Relaxed structures: amorphous Al54Hf46 oxynitride with 21% N

A learned potential made each cell by melting and quenching, and DFT then relaxed it at 0 K.

A cell of the glass, with its volume free (Al21Hf18N13O48), relaxed in r2SCAN+rVV10:
100
Lattice="10.4822 0 0 0 10.4822 0 0 0 10.4822" pbc="T T T"
O 8.239 0.607 0.027
O 1.254 5.589 0.136
Hf 3.358 6.387 0.219
O 0.254 10.211 0.161
Hf 6.123 1.281 0.544
Al 3.305 3.294 0.501
O 9.43 2.945 0.873
O 4.576 2.38 1.307
N 8.428 5.588 1.306
Hf 6.021 8.382 1.304
Al 1.81 9.451 1.264
O 1.739 3.225 1.43
Al 7.74 3.737 1.437
Hf 10.376 6.459 1.446
Hf 9.738 1.034 1.54
O 1.908 7.622 1.547
O 3.46 4.954 1.735
O 4.82 6.897 1.699
O 9.826 8.287 1.861
O 5.552 10.226 1.94
O 6.178 4.485 2.163
O 7.087 2.164 2.339
O 0.908 0.014 2.416
O 8.579 0.022 2.746
O 3.092 9.393 2.709
O 7.215 8.11 2.825
Al 5.37 2.959 2.88
Al 4.86 5.578 2.934
N 0.47 5.261 3.057
Al 7.66 5.79 3.088
O 10.273 2.109 3.239
Hf 2.338 4.283 3.241
Al 2.422 7.837 3.301
Al 4.373 10.35 3.436
Al 10.005 3.769 3.6
O 8.306 4.17 3.665
Hf 9.348 8.866 3.73
O 4.336 4.079 3.87
O 3.472 6.546 3.886
Hf 7.095 0.788 4.016
N 5.024 1.497 3.984
O 6.17 6.142 4.03
Hf 1.137 0.878 4.16
O 0.88 7.886 4.231
O 2.259 2.562 4.302
O 8.753 6.858 4.279
O 4.992 9.225 4.721
Hf 6.536 7.958 4.851
O 2.865 0.223 5.129
Hf 10.467 6.09 5.114
N 7.795 9.529 5.103
N 10.388 10.178 5.244
N 8.086 1.736 5.367
Al 3.792 1.897 5.385
O 1.989 5.232 5.38
Al 8.371 3.506 5.517
N 10.214 3.948 5.514
Al 3.32 6.378 5.703
O 2.944 8.086 6.011
O 7.363 4.546 6.333
Al 3.976 9.739 6.312
Al 1.392 3.846 6.408
Hf 1.047 8.939 6.487
Hf 8.698 0.13 6.616
O 4.83 0.916 6.597
O 6.409 7.129 6.645
O 2.949 2.905 6.656
N 0.163 7.145 6.833
O 4.308 5.491 6.884
Al 6.146 5.39 7.111
O 4.749 8.937 7.719
O 2.515 9.986 7.702
Al 5.83 1.639 7.856
O 7.648 1.514 7.953
O 5.351 3.389 7.959
Al 3.536 4.102 7.956
O 7.803 9.225 7.998
N 10.334 9.939 8.003
N 1.579 4.486 8.133
Hf 6.293 7.963 8.523
Hf 0.674 6.263 8.592
N 6.676 5.852 8.963
Al 3.437 8.888 8.966
Hf 1.348 0.56 9.061
O 10.222 2.015 9.069
O 2.369 7.394 9.052
O 9.608 4.803 9.221
O 5.365 0.797 9.343
Al 8.439 2.156 9.419
Al 5.824 4.263 9.514
Hf 9.117 9.257 9.597
O 2.31 2.285 9.694
N 3.987 4.6 9.774
O 9.616 7.254 9.781
Al 8.315 5.831 9.902
Hf 0.663 3.599 10.026
O 4.682 8 10.01
N 7.035 3.104 10.265
O 7.315 8.402 10.317
O 2.676 9.891 10.267

A cell of the glass, with its volume free (Al21Hf18N13O48), relaxed in r2SCAN+rVV10:
100
Lattice="10.5709 0 0 0 10.5709 0 0 0 10.5709" pbc="T T T"
O 5.425 4.315 0.038
Al 3.989 0.504 0.124
Hf 0.109 6.11 0.092
O 3.687 9.27 0.122
Hf 7.429 5.097 0.245
N 0.164 8.222 0.443
N 5.697 1.24 0.47
Hf 4.819 7.619 0.491
O 9.37 4.483 0.9
O 3.267 3.492 1.245
O 3.667 6.061 1.297
O 6.42 6.47 1.324
O 8.263 10.492 1.268
Hf 1.816 9.655 1.393
O 0.401 2.76 1.459
N 2.985 0.776 1.702
Hf 5.252 3.062 1.687
Al 2.082 2.375 1.969
O 8.499 7.948 2.039
O 7.155 3.892 2.05
O 0.64 5.97 2.07
Hf 6.436 0.099 2.207
Al 9.452 3.435 2.367
N 5.515 8.774 2.362
Al 2.392 6.193 2.526
N 2.36 8.027 2.535
Al 6.907 7.537 2.632
Hf 10.39 7.847 2.644
Al 9.237 0.228 2.755
N 0.284 9.887 2.957
N 5.455 1.623 3.243
O 9.1 1.927 3.224
Al 3.92 8.578 3.354
O 5.144 4.396 3.724
O 9.076 4.568 3.728
Al 7.142 4.686 3.687
Al 3.772 0.995 3.773
O 2.458 2.273 3.758
O 7.828 10.194 3.779
O 7.039 6.505 4.084
N 2.314 5.336 4.168
N 3.27 9.952 4.388
O 10.311 7.149 4.513
Al 1.384 9.816 4.504
Al 5.369 2.85 4.805
Hf 0.37 5.255 4.78
O 4.246 7.524 4.765
O 7.043 3.367 4.888
O 0.234 3.243 5.123
Hf 4.027 5.542 5.224
Al 1.642 2.262 5.32
O 0.883 0.689 5.411
Hf 8.835 2.659 5.362
O 4.349 1.544 5.549
Al 8.06 10.012 5.513
Al 7.037 7.089 5.794
O 1.656 8.543 5.772
O 9.675 9.3 5.792
Al 3.44 8.793 5.858
O 6.845 8.856 6.128
O 4.692 3.838 6.28
N 8.579 0.967 6.381
Al 10.224 0.209 6.621
O 5.815 6.137 6.561
O 8.558 6.871 6.615
Hf 0.033 7.708 6.724
N 0.404 5.634 6.814
O 2.212 2.667 6.938
O 8.722 3.788 6.943
O 3.153 5.765 7.133
Hf 4.229 2.054 7.538
N 4.142 8.607 7.494
Hf 8.893 5.401 7.935
O 0.763 10.466 7.913
O 5.553 0.491 8.003
Hf 5.993 9.176 8.017
Hf 1.596 4.334 8.121
Hf 5.254 4.851 8.088
Al 3.195 7.228 8.188
O 5.938 2.872 8.273
O 1.527 7.758 8.452
O 9.675 8.544 8.503
O 3.56 3.819 8.837
O 7.08 5.129 8.801
Al 1.542 1.026 9
O 3.282 1.081 9.148
O 7.703 10.151 9.118
O 0.864 2.572 9.243
O 10.316 4.62 9.159
Hf 7 1.441 9.347
Al 0.628 9.06 9.272
O 4.284 6.391 9.393
O 6.328 8.218 9.832
O 8.492 2.563 10.004
O 1.909 5.33 9.957
N 8.728 6.551 10.022
Al 10.13 3.153 10.301
Hf 8.541 8.578 10.284
O 1.072 10.494 10.28
Al 3.572 4.804 10.51

A cell of the glass, with its volume free (Al21Hf18N13O48), relaxed in r2SCAN+rVV10:
100
Lattice="10.5406 0 0 0 10.5406 0 0 0 10.5406" pbc="T T T"
Al 5.758 5.882 0.012
Al 2.454 1.905 0.066
Hf 8.248 9.245 0.135
O 6.035 9.025 0.416
Al 2.49 9.317 0.396
Hf 5.386 2.52 0.488
Hf 10.228 1.022 0.584
O 7.39 5.533 0.556
O 8.064 0.668 0.667
Al 8.776 6.599 0.811
O 1.008 2.673 0.924
N 10.16 9.513 0.943
Al 8.482 3.948 1.037
Al 2.931 6.319 0.967
N 9.947 5.235 1.208
O 4.692 6.473 1.332
O 3.558 2.781 1.451
O 2.184 7.83 1.522
O 6.96 3.179 1.553
Al 5.257 9.826 1.803
O 3.466 10.031 1.82
O 5.72 0.968 1.893
N 8.36 7.945 1.974
O 9.294 2.545 2.161
O 2.262 5.261 2.227
Hf 7.611 1.39 2.513
Al 0.486 5.375 2.621
O 0.411 0.639 2.779
Hf 10.016 9.19 2.845
Al 5.092 6.406 3.068
Hf 3.211 3.688 3.314
O 5.06 4.693 3.325
Al 2.142 7.609 3.325
O 8.327 10.209 3.294
Hf 2.445 0.257 3.412
Al 0.128 2.364 3.392
Al 7.401 8.452 3.459
O 5.782 9.279 3.461
O 1.97 2.184 3.826
O 0.291 4.132 3.803
O 0.661 6.72 3.768
O 1.452 9.136 3.82
O 3.803 7.355 3.911
O 6.454 6.936 4.012
O 6.993 2.006 4.357
O 4.529 2.669 4.544
Al 5.9 3.903 4.74
O 9.751 2.04 4.895
O 7.643 4.396 4.871
O 2.702 4.993 4.907
O 8.349 8.266 4.967
N 3.798 10.487 4.996
Hf 4.848 8.587 5.435
Al 8.201 2.794 5.525
Hf 0.595 5.324 5.545
Hf 5.524 1.211 5.565
Hf 7.472 6.32 5.791
O 5.47 5.258 5.96
Al 3.763 5.691 6.069
N 9.422 6.085 6.301
O 7.348 0.325 6.418
Al 0.061 2.042 6.483
O 6.211 2.9 6.45
Al 7.979 9.159 6.492
Al 2.99 0.385 6.626
O 1.086 3.519 6.559
O 3.743 7.381 6.614
N 6.436 8.071 6.736
N 1.226 0.656 6.89
O 1.419 6.356 7.067
O 3.717 2.02 7.213
N 8.956 2.638 7.225
O 9.523 8.927 7.372
N 4.568 10.151 7.479
Al 2.502 3.318 7.583
O 3.583 4.751 7.595
O 7.406 5.024 7.95
Hf 5.655 4.159 8.027
Hf 10.113 7.065 8.012
Hf 7.871 1.156 8.333
Al 8.842 4.046 8.399
Al 4.699 1.147 8.509
Hf 2.808 6.943 8.548
Hf 0.574 10.118 8.491
O 10.199 5.107 8.749
Hf 5.535 8.683 8.723
O 1.167 8.168 8.777
O 7.241 9.732 8.82
N 6.154 2.196 8.976
O 5.231 6.656 9.033
N 9.574 0.556 9.197
O 2.002 2.999 9.208
O 3.553 8.527 9.704
O 8.938 7.456 9.761
O 8.998 3.259 10.011
N 2.224 5.719 10.003
O 4.034 1.21 10.088
O 5.154 4.311 10.062
Hf 0.74 4.359 10.249
N 1.589 0.257 10.264

A cell of the glass, with its volume free (Al20Hf17N12O46), relaxed in r2SCAN+rVV10:
95
Lattice="10.365 0 0 0 10.365 0 0 0 10.365" pbc="T T T"
O 7.833 1.629 0.056
Hf 6.242 9.057 0.181
N 4.283 5.465 0.362
Hf 1.99 1.162 0.511
O 0.009 1.667 0.481
O 2.461 3.149 0.478
Al 10.154 5.862 0.575
O 8.283 9.375 0.602
Hf 3.125 7.118 0.702
O 1.527 5.491 0.76
O 5.789 2.843 0.853
O 4.32 8.72 0.97
O 9.426 4.354 1.184
O 5.858 0.252 1.623
Al 6.903 1.656 1.678
Al 9.623 2.685 1.684
O 6.868 5.256 1.832
Al 1.849 4.104 1.887
N 9.433 6.893 1.96
Hf 5.189 4.379 2.129
O 6.618 7.982 2.067
Al 8.341 8.4 2.067
N 2.803 0.691 2.229
Al 4.316 10.012 2.27
Al 8.469 5.329 2.425
O 0.796 2.865 2.667
O 2.359 7.166 2.681
O 0.17 9.434 2.738
N 8.398 1.869 2.775
N 3.204 3.998 3.143
O 4.742 6.116 3.33
Hf 0.542 7.586 3.433
O 6.043 3.025 3.537
Al 5.688 7.592 3.506
O 8.142 9.488 3.457
O 4.459 8.942 3.706
Hf 2.499 2.051 3.771
Hf 9.637 0.464 3.864
N 8.725 4.581 4.053
O 0.966 5.514 4.087
Al 7.862 2.912 4.319
Hf 2.991 5.719 4.257
O 4.155 1.092 4.393
O 1.391 0.692 4.834
Al 5.36 2.236 4.988
Al 0 4.168 4.958
N 6.73 7.308 4.966
O 9.424 7.517 5.032
O 1.554 8.425 5.015
Al 7.956 8.753 5.023
O 9.598 2.382 5.156
Hf 3.231 9.585 5.235
O 6.977 1.83 5.558
O 1.517 3.272 5.555
Hf 8.012 5.822 5.618
O 6.655 4.432 5.835
N 9.267 10.117 5.818
O 6.661 9.618 5.886
O 3.899 7.931 6.223
O 4.308 2.899 6.261
O 3.234 5.312 6.274
Hf 0.464 1.415 6.575
O 9.796 4.924 6.55
Hf 0.11 8.519 6.6
O 4.182 0.041 6.781
Al 2.622 3.697 6.968
Hf 5.919 8.035 7.022
Hf 7.445 0.562 7.139
O 1.232 6.928 7.168
O 7.831 7.073 7.311
O 1.466 9.877 7.297
Hf 5.493 4.459 7.422
Al 3.166 6.827 7.499
O 2.086 2.044 7.646
Al 0.36 5.589 7.88
O 9.286 1.247 8.018
Hf 4.101 1.481 8.026
N 5.022 6.381 8.033
O 6.11 1.9 8.228
O 1.727 4.629 8.398
O 3.921 3.574 8.531
O 9.478 8.814 8.477
N 6.557 9.5 8.535
Al 8.436 7.43 8.904
Al 2.172 9.366 8.896
N 6.766 4.454 8.981
N 2.745 7.68 9.173
O 9.736 6.194 9.266
O 3.296 0.357 9.5
Al 6.733 2.82 9.667
Al 2.949 4.438 9.737
Al 5.882 5.864 9.706
Hf 9.384 0.205 9.777
O 7.041 7.193 9.981
O 0.952 9.917 10.056

A cell of the glass, with its volume free (Al21Hf18N13O48), relaxed in r2SCAN+rVV10:
100
Lattice="10.6363 0 0 0 10.6363 0 0 0 10.6363" pbc="T T T"
N 1.974 6.354 0.014
N 10.138 3.429 0.234
Hf 5.894 1.641 0.439
O 5.398 7.171 0.368
N 9.679 6.468 0.814
Hf 2.735 0.408 0.901
O 2.01 2.419 1.132
Hf 0.686 7.558 1.098
O 2.786 8.799 1.243
O 4.285 4.413 1.406
O 7.058 5.366 1.368
O 7.05 8.716 1.381
Al 0.334 2.878 1.742
O 4.522 1.118 2.004
O 10.083 9.284 1.981
Al 8.634 6.046 2.16
Hf 5.964 7.174 2.404
Al 8.408 9.011 2.416
O 9.959 1.47 2.541
O 6.762 2.491 2.654
O 3.973 6.784 2.652
Al 6.916 4.3 2.841
O 1.378 7.366 3.029
O 2.133 10.444 2.973
O 0.571 3.842 3.138
Al 4.05 4.999 3.114
Hf 3.13 8.517 3.226
Al 8.33 1.631 3.296
O 8.585 4.668 3.288
N 8.002 7.376 3.266
O 7.742 10.548 3.283
O 5.188 8.872 3.403
Hf 0.209 10.452 3.45
Al 5.035 1.865 3.5
O 5.792 5.386 3.592
O 4.229 3.33 3.906
O 2.715 5.192 4.334
Al 6.35 9.863 4.276
Al 1.6 6.541 4.639
Hf 10.126 4.173 4.7
O 8.758 2.528 4.755
N 9.888 9.163 4.766
N 5.456 0.713 4.924
O 10.508 6.183 5.008
Hf 8.847 7.537 5.14
O 2.484 8.045 5.118
O 0.214 0.835 5.334
Al 3.014 3.675 5.289
O 2.813 1.819 5.378
O 7.067 8.824 5.498
O 1.131 3.565 5.885
Al 3.894 0.671 6.05
Al 9.738 10.332 6.142
Al 1.292 1.85 6.227
O 8.278 0.692 6.404
Al 6.433 1.024 6.504
Al 8.586 2.537 6.624
O 9.023 4.251 6.555
O 4.149 4.033 6.67
O 4.833 7.326 6.689
O 2.586 6.123 6.844
Al 3.152 8.042 6.778
O 6.869 2.666 6.984
N 8.294 7.112 7.15
N 3.294 9.913 7.073
Al 4.369 5.7 7.289
O 4.694 1.599 7.41
Hf 6.548 8.273 7.407
O 1.402 1.235 7.839
Al 5.43 3.324 7.766
Al 8.635 5.416 7.779
N 10.014 9.693 7.833
N 6.422 10.374 7.785
O 6.049 5.163 7.887
O 9.431 2.032 8.184
O 2.253 7.919 8.394
Hf 1.354 9.927 8.62
Hf 8.217 0.166 8.705
Hf 1.654 5.773 8.669
N 10.277 5.839 8.666
Hf 4.526 10.589 8.692
Hf 9.517 7.915 8.853
O 5.104 8.471 8.986
O 1.889 3.742 9.09
O 3.997 5.702 9.163
Hf 0.381 2.334 9.411
N 7.801 8.794 9.353
O 7.988 5.064 9.452
N 5.438 3.312 9.771
O 3.011 9.822 9.852
Hf 6.037 5.26 9.984
O 0.393 8.651 10.022
O 3.831 1.54 10.17
Hf 3.452 7.694 10.199
O 0.962 0.602 10.303
O 7.657 1.173 10.348
Al 9.617 5.061 10.291
Al 6.317 8.782 10.429
Hf 3.351 3.574 10.536
O 5.493 10.367 10.587
